Relaxed structures from a DFT study of Bi on Si's site at the quadruple Shockley stacking fault (4,4) on (0001) in SiC (P63mc); 4H polytype

They can include metastable forms, forms that only their symmetry keeps from distorting, and reference structures, such as a clean host or a free molecule. Many lattices were held, and may come from another functional. Learned potentials proposed many of the starting structures, and made any amorphous part.

A periodic cell with the fault and a point defect at one site (1 Bi, 144 C and 143 Si atoms, charge +1), relaxed in r2SCAN:
288
Lattice="9.2277 -5.3276 0 0 10.6552 0 0 0 30.1986" pbc="T T T"
Si 4.614 -2.664 0.02
Si 7.689 -2.664 0.019
Si 0 -0.001 0.019
Si 3.077 0 0.019
Si 6.152 -0.001 0.021
Si 1.539 2.664 0.019
Si 4.614 2.663 0.019
Si 7.69 2.662 0.019
Si 0 5.327 0.019
Si 3.076 5.327 0.021
Si 6.151 5.327 0.019
Si 1.538 7.99 0.019
C 4.614 -2.665 1.906
C 7.69 -2.665 1.906
C 0 -0.001 1.906
C 3.076 -0.001 1.906
C 6.152 -0.001 1.908
C 1.539 2.663 1.906
C 4.614 2.663 1.906
C 7.69 2.663 1.906
C 0 5.327 1.906
C 3.076 5.327 1.908
C 6.152 5.327 1.906
C 1.538 7.99 1.906
Si 6.152 -3.553 2.531
Si 1.538 -0.889 2.531
Si 4.614 -0.889 2.531
Si 7.69 -0.889 2.531
Si 0 1.775 2.531
Si 3.076 1.775 2.531
Si 6.152 1.775 2.531
Si 1.538 4.439 2.531
Si 4.614 4.439 2.531
Si 7.69 4.439 2.531
Si 0 7.103 2.531
Si 3.076 7.103 2.531
C 6.153 -3.553 4.413
C 1.539 -0.889 4.413
C 4.614 -0.889 4.414
C 7.691 -0.889 4.414
C 0.001 1.775 4.413
C 3.077 1.775 4.413
C 6.153 1.775 4.414
C 1.539 4.439 4.414
C 4.615 4.439 4.414
C 7.691 4.439 4.413
C 0.001 7.103 4.413
C 3.077 7.103 4.414
Si 7.691 -4.441 5.043
Si 3.076 -1.777 5.043
Si 6.153 -1.777 5.043
Si 1.539 0.887 5.043
Si 4.615 0.887 5.043
Si 7.691 0.887 5.043
Si 0.001 3.551 5.043
Si 3.077 3.551 5.043
Si 6.153 3.551 5.043
Si 1.539 6.215 5.043
Si 4.615 6.215 5.043
Si 0.001 8.878 5.043
C 7.691 -4.441 6.934
C 3.076 -1.777 6.934
C 6.153 -1.777 6.934
C 1.539 0.887 6.934
C 4.615 0.887 6.934
C 7.691 0.887 6.934
C 0.001 3.55 6.934
C 3.077 3.551 6.934
C 6.153 3.551 6.934
C 1.539 6.215 6.934
C 4.615 6.215 6.934
C 0.001 8.879 6.934
Si 6.153 -3.553 7.555
Si 1.539 -0.889 7.555
Si 4.614 -0.889 7.554
Si 7.691 -0.889 7.554
Si 0.001 1.775 7.555
Si 3.077 1.775 7.555
Si 6.153 1.775 7.554
Si 1.539 4.439 7.554
Si 4.615 4.439 7.554
Si 7.691 4.439 7.555
Si 0.001 7.103 7.555
Si 3.077 7.103 7.554
C 6.153 -3.552 9.443
C 1.539 -0.888 9.443
C 4.614 -0.889 9.441
C 7.691 -0.889 9.441
C 0.001 1.775 9.443
C 3.077 1.775 9.443
C 6.153 1.776 9.441
C 1.539 4.439 9.441
C 4.615 4.439 9.441
C 7.691 4.439 9.443
C 0.001 7.103 9.443
C 3.077 7.103 9.441
Si 4.614 -2.664 10.062
Si 7.691 -2.664 10.063
Si 0.001 -0.001 10.065
Si 3.077 -0.001 10.063
Si 6.153 -0.001 10.06
Si 1.539 2.663 10.063
Si 4.615 2.663 10.062
Si 7.691 2.663 10.063
Si 0.001 5.327 10.062
Si 3.077 5.327 10.06
Si 6.153 5.327 10.063
Si 1.539 7.991 10.063
C 6.153 -0.001 11.948
C 3.077 5.327 11.948
C 4.614 -2.664 11.953
C 7.691 -2.664 11.954
C 0.001 0 11.956
C 3.077 -0.001 11.955
C 1.539 2.663 11.955
C 4.615 2.663 11.953
C 7.691 2.663 11.954
C 0.001 5.327 11.953
C 6.153 5.327 11.954
C 1.539 7.991 11.955
Si 7.69 -4.44 12.573
Si 3.077 -1.777 12.572
Si 6.152 -1.774 12.569
Si 1.54 0.888 12.573
Si 4.617 0.887 12.569
Si 7.689 0.886 12.569
Si 0.001 3.552 12.573
Si 3.078 3.554 12.569
Si 6.153 3.551 12.572
Si 1.541 6.213 12.569
Si 4.612 6.214 12.569
Si 0.001 8.878 12.573
C 7.688 -4.438 14.468
C 3.076 -1.776 14.466
C 6.15 -1.772 14.459
C 1.541 0.889 14.468
C 4.62 0.887 14.459
C 7.688 0.883 14.459
C 0.001 3.551 14.466
C 3.079 3.556 14.459
C 6.153 3.551 14.466
C 1.541 6.211 14.459
C 4.609 6.215 14.459
C 0.001 8.876 14.468
Si 6.14 -3.545 15.073
Si 1.54 -0.889 15.085
Si 4.613 -0.885 15.088
Si 7.688 -0.891 15.088
Si 0.001 1.777 15.085
Si 3.089 1.783 15.073
Si 6.156 1.775 15.088
Si 1.541 4.437 15.088
Si 4.616 4.442 15.088
Si 7.689 4.438 15.085
Si 0.001 7.088 15.073
Si 3.073 7.103 15.088
C 6.125 -3.536 16.962
C 1.537 -0.887 16.992
C 4.609 -0.882 16.988
C 7.687 -0.896 16.988
C 0 1.774 16.992
C 3.103 1.791 16.962
C 6.16 1.777 16.988
C 1.541 4.432 16.988
C 4.619 4.445 16.988
C 7.691 4.44 16.992
C 0 7.072 16.961
C 3.068 7.104 16.988
Si 7.653 -4.418 17.549
Si 1.576 0.909 17.549
Si 0.001 8.836 17.549
Si 3.077 -1.776 17.61
Si 6.142 -1.769 17.606
Si 4.626 0.892 17.606
Si 7.689 0.875 17.606
Si 0 3.552 17.61
Si 3.086 3.559 17.606
Si 6.152 3.551 17.61
Si 1.54 6.203 17.606
Si 4.603 6.22 17.606
C 7.485 -4.322 19.42
C 1.742 1.005 19.42
C 0 8.643 19.42
C 3.068 -1.771 19.507
C 6.123 -1.754 19.502
C 4.648 0.901 19.502
C 7.684 0.851 19.502
C 0 3.542 19.507
C 3.105 3.574 19.502
C 6.16 3.556 19.507
C 1.544 6.179 19.502
C 4.58 6.228 19.502
Si 4.606 -2.66 20.141
Si 7.652 -2.603 20.138
Bi 0 0 20.141
Si 3.147 0.002 20.138
Si 6.152 -0.001 20.139
Si 7.656 2.6 20.138
Si 1.576 2.724 20.138
Si 4.622 2.668 20.141
Si 0 5.318 20.141
Si 3.076 5.327 20.139
Si 6.08 5.329 20.138
Si 1.572 7.928 20.138
C 4.614 -2.664 22.028
C 7.69 -2.665 22.027
C 3.075 0 22.027
C 6.152 0 22.028
C 1.537 2.662 22.027
C 4.614 2.663 22.028
C 7.69 2.664 22.027
C 0 5.327 22.028
C 3.076 5.327 22.028
C 6.153 5.327 22.027
C 1.537 7.992 22.027
C 0 0 22.283
Si 6.149 -3.551 22.665
Si 1.576 -0.911 22.724
Si 4.618 -0.891 22.666
Si 7.69 -0.883 22.666
Si 0 1.82 22.724
Si 3.078 1.777 22.665
Si 6.147 1.773 22.666
Si 1.538 4.445 22.666
Si 4.609 4.437 22.666
Si 7.651 4.417 22.724
Si 0 7.1 22.665
Si 3.08 7.1 22.666
C 6.152 -3.553 24.547
C 4.615 -0.89 24.547
C 7.69 -0.887 24.547
C 3.075 1.775 24.546
C 6.15 1.775 24.547
C 1.537 4.441 24.547
C 4.613 4.437 24.547
C 0 7.104 24.546
C 3.078 7.103 24.548
C 1.553 -0.897 24.584
C 0 1.793 24.584
C 7.674 4.43 24.585
Si 7.685 -4.437 25.2
Si 3.088 -1.784 25.204
Si 6.154 -1.776 25.186
Si 1.543 0.89 25.2
Si 4.613 0.885 25.186
Si 7.688 0.889 25.186
Si 6.139 3.544 25.204
Si 0 3.565 25.204
Si 3.074 3.552 25.186
Si 1.54 6.216 25.186
Si 4.614 6.213 25.186
Si 0 8.873 25.2
C 7.689 -4.44 27.081
C 3.082 -1.78 27.084
C 6.154 -1.777 27.072
C 1.539 0.888 27.08
C 4.613 0.886 27.072
C 7.689 0.888 27.072
C 6.146 3.548 27.084
C 0 3.558 27.084
C 3.075 3.551 27.072
C 1.539 6.216 27.072
C 4.615 6.214 27.072
C 0 8.877 27.08
Si 6.151 -3.552 27.705
Si 1.54 -0.89 27.707
Si 4.617 -0.889 27.706
Si 7.689 -0.886 27.706
Si 0 1.778 27.707
Si 3.077 1.776 27.705
Si 6.15 1.773 27.706
Si 1.539 4.442 27.706
Si 4.611 4.439 27.706
Si 7.688 4.438 27.707
Si 0 7.101 27.705
Si 3.078 7.1 27.706
C 6.151 -3.552 29.584
C 1.539 -0.889 29.585
C 4.615 -0.888 29.585
C 7.689 -0.888 29.585
C 0 1.776 29.585
C 3.077 1.776 29.584
C 6.152 1.774 29.585
C 1.539 4.44 29.585
C 4.613 4.439 29.585
C 7.689 4.439 29.585
C 0 7.102 29.584
C 3.076 7.101 29.585

A periodic cell with the fault and a point defect at one site (1 Bi, 144 C and 143 Si atoms, charge +1), relaxed in r2SCAN:
288
Lattice="9.2277 -5.3276 0 0 10.6552 0 0 0 30.1986" pbc="T T T"
C 3.076 -0.233 1.815
C 1.337 2.78 1.815
C 4.815 2.78 1.815
C 7.656 -2.653 1.891
C 0.009 0.005 1.89
C 6.142 0.005 1.89
C 9.202 0.023 1.891
C 7.724 2.674 1.891
C 3.076 5.317 1.891
C 6.178 5.351 1.89
C 1.531 7.956 1.89
C 4.621 7.957 1.891
Si 6.152 -3.552 2.526
Si 9.157 -3.551 2.525
Si 4.648 -0.95 2.525
Si 7.683 -0.884 2.524
Bi 3.076 1.776 2.538
Si 6.223 1.777 2.525
Si 7.697 4.443 2.524
Si 1.502 4.5 2.525
Si 4.651 4.5 2.525
Si 0 7.103 2.526
Si 3.076 7.095 2.524
Si 1.504 9.705 2.525
C 6.152 -3.552 4.413
C 1.539 -0.887 4.413
C 4.613 -0.887 4.413
C 7.689 -0.888 4.412
C 0.001 1.776 4.413
C 6.151 1.776 4.413
C 1.539 4.438 4.413
C 4.614 4.438 4.413
C 7.691 4.44 4.412
C 0 7.103 4.413
C 3.076 7.103 4.412
C 3.076 1.776 4.673
Si 6.156 -1.78 5.057
Si 9.225 -1.774 5.058
Si 1.499 0.865 5.118
Si 4.653 0.865 5.117
Si 7.695 0.886 5.057
Si 9.224 3.548 5.057
Si 3.076 3.597 5.117
Si 6.155 3.553 5.058
Si 1.537 6.221 5.057
Si 4.615 6.221 5.057
Si 7.685 6.214 5.057
Si 3.076 8.876 5.058
C 3.076 -1.774 6.946
C 6.153 -1.777 6.944
C 7.691 0.888 6.944
C 0.002 3.551 6.946
C 6.15 3.551 6.946
C 9.227 3.55 6.944
C 1.538 6.217 6.944
C 4.615 6.217 6.944
C 7.688 6.215 6.944
C 1.523 0.879 6.983
C 4.63 0.879 6.982
C 3.076 3.57 6.982
Si 6.152 -3.552 7.577
Si 9.218 -3.55 7.592
Si 4.617 -0.897 7.592
Si 7.69 -0.888 7.577
Si 3.076 1.776 7.591
Si 6.162 1.777 7.592
Si 1.532 4.447 7.592
Si 4.62 4.447 7.592
Si 7.69 4.44 7.577
Si 0 7.103 7.577
Si 3.076 7.104 7.577
Si 1.534 9.758 7.592
C 6.152 -3.552 9.458
C 9.224 -3.549 9.466
C 4.614 -0.892 9.466
C 7.689 -0.887 9.458
C 3.076 1.776 9.466
C 6.156 1.778 9.466
C 1.534 4.442 9.466
C 4.618 4.442 9.466
C 7.691 4.441 9.458
C 0 7.104 9.458
C 3.076 7.102 9.458
C 1.538 9.763 9.466
Si 7.687 -2.662 10.093
Si 0 0 10.093
Si 3.076 -0.002 10.095
Si 6.152 0 10.093
Si 9.225 0.002 10.093
Si 1.536 2.665 10.095
Si 4.616 2.665 10.095
Si 7.693 2.666 10.093
Si 3.076 5.328 10.093
Si 6.155 5.329 10.093
Si 1.538 7.988 10.093
Si 4.614 7.988 10.093
C 7.688 -2.662 11.973
C 0 0 11.973
C 3.076 0 11.974
C 6.152 0 11.973
C 9.226 0.001 11.973
C 1.538 2.664 11.973
C 4.614 2.664 11.973
C 7.691 2.665 11.973
C 3.076 5.328 11.972
C 6.153 5.329 11.973
C 1.538 7.99 11.973
C 4.614 7.99 11.973
Si 7.69 -4.439 12.601
Si 3.076 -1.777 12.601
Si 6.151 -1.776 12.601
Si 1.538 0.888 12.601
Si 4.614 0.888 12.601
Si 7.689 0.889 12.601
Si -0.001 3.553 12.601
Si 3.076 3.552 12.601
Si 6.153 3.553 12.601
Si 1.538 6.215 12.601
Si 4.614 6.215 12.601
Si 0.001 8.88 12.601
C 7.69 -4.439 14.482
C 3.076 -1.776 14.482
C 6.151 -1.775 14.482
C 1.538 0.888 14.482
C 4.614 0.888 14.482
C 7.689 0.889 14.482
C 0 3.552 14.482
C 3.076 3.552 14.482
C 6.152 3.552 14.482
C 1.538 6.216 14.482
C 4.614 6.216 14.482
C 0 8.88 14.482
Si 6.152 -3.551 15.113
Si 1.538 -0.888 15.113
Si 4.614 -0.888 15.113
Si 7.69 -0.888 15.113
Si 0 1.776 15.113
Si 3.076 1.776 15.113
Si 6.152 1.776 15.113
Si 1.538 4.44 15.113
Si 4.614 4.44 15.113
Si 7.69 4.44 15.113
Si 0 7.104 15.113
Si 3.076 7.104 15.113
C 6.152 -3.552 17.002
C 1.538 -0.888 17.002
C 4.614 -0.888 17.002
C 7.69 -0.888 17.002
C 0 1.776 17.002
C 3.076 1.776 17.002
C 6.152 1.776 17.002
C 1.538 4.44 17.002
C 4.614 4.44 17.002
C 7.689 4.44 17.002
C 0 7.104 17.002
C 3.076 7.104 17.002
Si 7.69 -4.44 17.624
Si 3.076 -1.775 17.625
Si 6.152 -1.776 17.624
Si 1.538 0.888 17.625
Si 4.614 0.888 17.625
Si 7.69 0.888 17.624
Si 0 3.552 17.625
Si 3.076 3.552 17.625
Si 6.151 3.552 17.625
Si 1.538 6.216 17.624
Si 4.614 6.216 17.624
Si 0 8.88 17.624
C 7.69 -4.44 19.51
C 3.076 -1.776 19.51
C 6.152 -1.776 19.51
C 1.538 0.888 19.51
C 4.614 0.888 19.51
C 7.69 0.887 19.51
C 0 3.551 19.51
C 3.076 3.551 19.51
C 6.151 3.551 19.51
C 1.538 6.215 19.51
C 4.613 6.215 19.51
C 0 8.879 19.51
Si 4.614 -2.664 20.132
Si 7.69 -2.664 20.132
Si 0 0 20.133
Si 3.076 0 20.133
Si 6.152 0 20.133
Si 1.538 2.663 20.133
Si 4.614 2.663 20.133
Si 7.689 2.663 20.132
Si 0 5.327 20.132
Si 3.076 5.327 20.133
Si 6.151 5.327 20.132
Si 1.538 7.992 20.132
C 4.614 -2.664 22.02
C 7.69 -2.665 22.02
C 0 -0.001 22.021
C 3.075 0 22.021
C 6.152 -0.001 22.021
C 1.538 2.663 22.021
C 4.613 2.663 22.021
C 7.689 2.663 22.02
C 0 5.327 22.02
C 3.076 5.327 22.021
C 6.151 5.327 22.02
C 1.538 7.991 22.02
Si 6.151 -3.552 22.639
Si 1.537 -0.888 22.641
Si 4.614 -0.888 22.641
Si 7.69 -0.889 22.639
Si 0 1.775 22.641
Si 3.076 1.775 22.642
Si 6.151 1.775 22.641
Si 1.538 4.439 22.641
Si 4.613 4.439 22.641
Si 7.689 4.439 22.639
Si 0 7.103 22.639
Si 3.075 7.104 22.639
C 6.151 -3.553 24.527
C 1.537 -0.888 24.531
C 4.614 -0.888 24.531
C 7.69 -0.889 24.527
C 0 1.774 24.531
C 3.076 1.775 24.532
C 6.151 1.774 24.531
C 1.538 4.439 24.531
C 4.613 4.439 24.531
C 7.689 4.438 24.527
C 0 7.103 24.527
C 3.076 7.104 24.527
Si 6.154 -1.777 25.15
Si 1.538 0.887 25.156
Si 4.613 0.887 25.156
Si 7.691 0.886 25.15
Si -0.001 3.551 25.153
Si 3.076 3.55 25.156
Si 6.152 3.551 25.153
Si 9.225 3.55 25.15
Si 1.538 6.217 25.15
Si 4.613 6.217 25.15
Si 7.688 6.213 25.15
Si 3.076 8.878 25.153
C 6.156 -1.779 27.045
C 7.693 0.884 27.045
C 9.223 3.549 27.045
C 0 3.551 27.049
C 6.152 3.551 27.049
C 1.539 6.219 27.045
C 4.613 6.22 27.045
C 7.686 6.212 27.045
C 3.076 8.878 27.049
C 1.538 0.887 27.056
C 4.614 0.887 27.056
C 3.076 3.551 27.056
Si 6.152 -3.553 27.664
Si 9.219 -3.555 27.657
Si 4.62 -0.895 27.657
Si 7.691 -0.889 27.667
Si 3.076 1.775 27.675
Si 6.16 1.772 27.657
Si 1.536 4.447 27.657
Si 4.616 4.448 27.657
Si 7.689 4.438 27.667
Si 0 7.103 27.664
Si 3.076 7.104 27.667
Si 1.531 9.76 27.657
C 9.211 -3.556 29.545
C 4.626 -0.9 29.545
C 6.168 1.771 29.545
C 1.533 4.455 29.545
C 4.618 4.455 29.545
C 1.526 9.755 29.545
C 6.152 -3.552 29.556
C 7.689 -0.888 29.562
C 3.076 1.775 29.599
C 7.691 4.44 29.562
C 0 7.103 29.556
C 3.076 7.102 29.563
Si 3.076 -0.048 30.137
Si 1.497 2.687 30.137
Si 4.655 2.687 30.137
Si 7.679 -2.662 30.187
Si 0 -0.001 30.184
Si 6.152 -0.001 30.184
Si 9.22 0.008 30.187
Si 7.7 2.665 30.187
Si 3.076 5.327 30.184
Si 6.159 5.335 30.187
Si 1.534 7.981 30.187
Si 4.617 7.981 30.187

A periodic cell with the fault and a point defect at one site (1 Bi, 144 C and 143 Si atoms, charge +1), relaxed in r2SCAN:
288
Lattice="9.2277 -5.3276 0 0 10.6552 0 0 0 30.1986" pbc="T T T"
Si 4.625 -2.669 0.009
Si 7.661 -2.598 0.007
Bi 0 0.001 0.012
Si 3.147 -0.007 0.007
Si 6.152 0.001 0.007
Si 7.648 2.607 0.007
Si 1.567 2.73 0.007
Si 4.604 2.658 0.009
Si 0 5.341 0.009
Si 3.076 5.328 0.007
Si 6.081 5.321 0.007
Si 1.58 7.935 0.007
C 4.618 -2.665 1.902
C 7.694 -2.662 1.901
C 3.075 -0.003 1.901
C 6.152 0.001 1.902
C 1.534 2.666 1.901
C 4.611 2.663 1.902
C 7.687 2.668 1.901
C 0 5.332 1.902
C 3.076 5.328 1.902
C 6.154 5.324 1.901
C 1.541 7.995 1.901
C 0 0.001 2.157
Si 6.153 -3.551 2.537
Si 4.62 -0.892 2.539
Si 7.691 -0.88 2.539
Si 3.076 1.776 2.537
Si 6.146 1.774 2.539
Si 1.537 4.448 2.539
Si 4.609 4.436 2.539
Si 0 7.105 2.537
Si 3.083 7.102 2.539
Si 1.578 -0.91 2.6
Si 0.001 1.822 2.6
Si 7.651 4.418 2.6
C 6.155 -3.552 4.418
C 4.616 -0.89 4.42
C 7.692 -0.885 4.42
C 3.074 1.775 4.418
C 6.15 1.776 4.42
C 1.537 4.443 4.42
C 4.613 4.438 4.42
C 0.001 7.107 4.418
C 3.079 7.104 4.42
C 1.553 -0.896 4.459
C 0.001 1.794 4.459
C 7.675 4.432 4.459
Si 7.686 -4.436 5.074
Si 3.089 -1.783 5.077
Si 6.155 -1.775 5.058
Si 1.543 0.891 5.074
Si 4.614 0.886 5.058
Si 7.689 0.891 5.058
Si 6.14 3.545 5.077
Si 0.001 3.567 5.077
Si 3.074 3.553 5.058
Si 1.54 6.218 5.058
Si 4.615 6.214 5.058
Si 0.001 8.874 5.074
C 6.154 -1.775 6.945
C 4.614 0.887 6.944
C 7.69 0.89 6.945
C 3.075 3.552 6.945
C 1.54 6.218 6.945
C 4.616 6.215 6.945
C 7.69 -4.439 6.954
C 3.083 -1.779 6.956
C 1.54 0.889 6.954
C 6.147 3.549 6.956
C 0.001 3.559 6.956
C 0.001 8.879 6.954
Si 6.151 -3.55 7.578
Si 1.541 -0.889 7.58
Si 4.618 -0.888 7.579
Si 7.689 -0.885 7.579
Si 0.001 1.779 7.58
Si 3.078 1.777 7.578
Si 6.151 1.774 7.579
Si 1.54 4.443 7.579
Si 4.611 4.44 7.579
Si 7.688 4.439 7.58
Si 0.001 7.103 7.578
Si 3.079 7.101 7.579
C 6.152 -3.551 9.457
C 1.539 -0.888 9.458
C 4.616 -0.887 9.458
C 7.69 -0.887 9.458
C 0.001 1.777 9.459
C 3.078 1.777 9.457
C 6.152 1.775 9.458
C 1.54 4.441 9.458
C 4.613 4.44 9.458
C 7.69 4.44 9.458
C 0.001 7.103 9.457
C 3.077 7.102 9.458
Si 4.615 -2.663 10.087
Si 7.69 -2.663 10.086
Si 0.001 0 10.087
Si 3.077 0 10.087
Si 6.153 0 10.089
Si 1.539 2.665 10.087
Si 4.615 2.664 10.087
Si 7.69 2.663 10.086
Si 0.001 5.328 10.087
Si 3.077 5.328 10.089
Si 6.152 5.328 10.086
Si 1.539 7.991 10.086
C 4.615 -2.664 11.968
C 7.69 -2.664 11.968
C 0.001 0 11.968
C 3.077 0 11.968
C 6.153 0 11.97
C 1.539 2.664 11.968
C 4.615 2.664 11.968
C 7.691 2.664 11.968
C 0.001 5.328 11.968
C 3.077 5.328 11.97
C 6.153 5.328 11.968
C 1.539 7.991 11.968
Si 7.691 -4.44 12.594
Si 3.077 -1.776 12.594
Si 6.153 -1.776 12.595
Si 1.539 0.888 12.594
Si 4.615 0.888 12.595
Si 7.691 0.888 12.595
Si 0.001 3.552 12.594
Si 3.077 3.552 12.595
Si 6.153 3.552 12.594
Si 1.539 6.216 12.595
Si 4.615 6.216 12.595
Si 0.001 8.879 12.594
C 7.691 -4.44 14.478
C 3.077 -1.776 14.478
C 6.153 -1.776 14.478
C 1.539 0.888 14.478
C 4.614 0.888 14.478
C 7.69 0.888 14.478
C 0.001 3.552 14.477
C 3.077 3.552 14.478
C 6.153 3.552 14.478
C 1.539 6.216 14.478
C 4.615 6.216 14.478
C 0.001 8.879 14.478
Si 6.153 -3.552 15.107
Si 1.539 -0.888 15.107
Si 4.614 -0.888 15.107
Si 7.691 -0.888 15.107
Si 0.001 1.776 15.107
Si 3.076 1.776 15.107
Si 6.152 1.776 15.107
Si 1.538 4.44 15.107
Si 4.615 4.44 15.107
Si 7.69 4.44 15.107
Si 0.001 7.104 15.107
Si 3.077 7.104 15.107
C 6.153 -3.552 16.998
C 1.538 -0.888 16.998
C 4.614 -0.888 16.998
C 7.69 -0.888 16.998
C 0.001 1.776 16.998
C 3.076 1.776 16.998
C 6.152 1.776 16.998
C 1.538 4.44 16.998
C 4.614 4.44 16.998
C 7.69 4.44 16.998
C 0 7.104 16.998
C 3.077 7.104 16.998
Si 7.691 -4.44 17.619
Si 3.076 -1.776 17.619
Si 6.153 -1.776 17.618
Si 1.538 0.888 17.619
Si 4.614 0.888 17.618
Si 7.69 0.888 17.618
Si 0 3.552 17.619
Si 3.076 3.552 17.618
Si 6.152 3.552 17.619
Si 1.538 6.216 17.618
Si 4.615 6.216 17.618
Si 0 8.88 17.619
C 7.69 -4.439 19.507
C 3.076 -1.776 19.506
C 6.152 -1.776 19.505
C 1.538 0.888 19.507
C 4.614 0.888 19.505
C 7.69 0.889 19.505
C 0 3.552 19.506
C 3.076 3.552 19.505
C 6.152 3.552 19.506
C 1.538 6.216 19.505
C 4.615 6.216 19.505
C 0 8.88 19.507
Si 4.615 -2.664 20.126
Si 7.69 -2.663 20.127
Si 0 0 20.128
Si 3.076 0 20.127
Si 6.152 0 20.124
Si 1.538 2.664 20.127
Si 4.614 2.664 20.126
Si 7.69 2.664 20.127
Si 0 5.329 20.126
Si 3.076 5.328 20.124
Si 6.152 5.328 20.127
Si 1.538 7.992 20.127
C 4.614 -2.664 22.017
C 7.69 -2.663 22.018
C 0 0.001 22.02
C 3.076 0 22.018
C 6.152 0 22.012
C 1.538 2.665 22.018
C 4.613 2.664 22.017
C 7.689 2.664 22.018
C 0 5.329 22.017
C 3.076 5.328 22.012
C 6.152 5.328 22.018
C 1.538 7.992 22.018
Si 6.152 -3.551 22.636
Si 1.539 -0.888 22.636
Si 4.616 -0.887 22.633
Si 7.688 -0.885 22.633
Si 0 1.777 22.636
Si 3.076 1.776 22.636
Si 6.151 1.774 22.633
Si 1.54 4.442 22.633
Si 4.611 4.441 22.633
Si 7.689 4.44 22.637
Si 0 7.104 22.636
Si 3.077 7.102 22.633
C 6.152 -3.551 24.529
C 1.541 -0.889 24.531
C 4.619 -0.887 24.523
C 7.687 -0.882 24.523
C 0 1.78 24.531
C 3.075 1.776 24.529
C 6.149 1.772 24.523
C 1.541 4.445 24.523
C 4.608 4.44 24.523
C 7.687 4.439 24.531
C 0 7.105 24.529
C 3.079 7.1 24.523
Si 7.688 -4.438 25.148
Si 3.089 -1.782 25.137
Si 1.539 0.89 25.148
Si 6.139 3.545 25.137
Si 0 3.567 25.137
Si 0 8.878 25.148
Si 6.155 -1.775 25.152
Si 4.612 0.886 25.152
Si 7.688 0.892 25.152
Si 3.072 3.553 25.152
Si 1.54 6.219 25.152
Si 4.615 6.213 25.152
C 3.103 -1.791 27.025
C 6.125 3.537 27.025
C 0 3.584 27.025
C 7.691 -4.44 27.055
C 6.16 -1.777 27.052
C 1.537 0.888 27.055
C 4.608 0.882 27.052
C 7.687 0.897 27.052
C 3.068 3.551 27.052
C 1.541 6.225 27.052
C 4.62 6.21 27.052
C 0 8.882 27.055
Si 1.575 -0.908 27.612
Si 0 1.819 27.612
Si 7.653 4.419 27.612
Si 6.153 -3.551 27.675
Si 4.625 -0.892 27.67
Si 7.689 -0.874 27.67
Si 3.075 1.776 27.675
Si 6.141 1.769 27.67
Si 4.602 4.435 27.669
Si 1.539 4.453 27.67
Si 0 7.105 27.675
Si 3.086 7.097 27.67
C 1.742 -1.005 29.481
C 0 2.012 29.482
C 7.486 4.323 29.481
C 6.163 -3.557 29.572
C 4.649 -0.902 29.565
C 7.685 -0.849 29.565
C 3.065 1.77 29.572
C 6.122 1.754 29.565
C 4.579 4.426 29.564
C 1.543 4.478 29.564
C 0 7.117 29.572
C 3.106 7.081 29.565
